Relaxed crystal structures

CsLaCl3 (Pm-3m), relaxed in r2SCAN:
{"group": "Pm-3m", "cell": {"a": 5.643}, "sites": [["Cs", "1a", 0, 0, 0], ["La", "1b", 0.5, 0.5, 0.5], ["Cl", "3c", 0, 0.5, 0.5]]}

CsSrCl3 (Pm-3m), no spin, relaxed in r2SCAN:
{"group": "Pm-3m", "cell": {"a": 5.669}, "sites": [["Cs", "1a", 0, 0, 0], ["Sr", "1b", 0.5, 0.5, 0.5], ["Cl", "3c", 0, 0.5, 0.5]]}

TlCaCl3 (Pm-3m), relaxed in r2SCAN:
{"group": "Pm-3m", "cell": {"a": 5.336}, "sites": [["Tl", "1a", 0, 0, 0], ["Ca", "1b", 0.5, 0.5, 0.5], ["Cl", "3c", 0, 0.5, 0.5]]}

SrCaCl3 (Cmmm), relaxed in r2SCAN:
{"group": "Cmmm", "cell": {"a": 9.844, "b": 9.34, "c": 6.783}, "sites": [["Ca", "4g", 0.262, 0, 0], ["Sr", "4j", 0, 0.2414, 0.5], ["Cl", "4l", 0, 0.5, 0.2428], ["Cl", "8m", 0.25, 0.25, 0.2451]]}

SrLaCl3 (Cmmm), relaxed in r2SCAN:
{"group": "Cmmm", "cell": {"a": 9.55, "b": 9.707, "c": 6.853}, "sites": [["La", "4g", 0.2254, 0, 0], ["Sr", "4j", 0, 0.2373, 0.5], ["Cl", "4l", 0, 0.5, 0.2486], ["Cl", "8m", 0.25, 0.25, 0.2425]]}

Sr2Cl3 (P42/mcm), no spin, relaxed in r2SCAN:
{"group": "P4_2/mcm", "cell": {"a": 6.947, "c": 6.923}, "sites": [["Sr", "4i", 0.2492, 0.2492, 0], ["Cl", "2b", 0, 0, 0.25], ["Cl", "4e", 0, 0.5, 0.25]]}
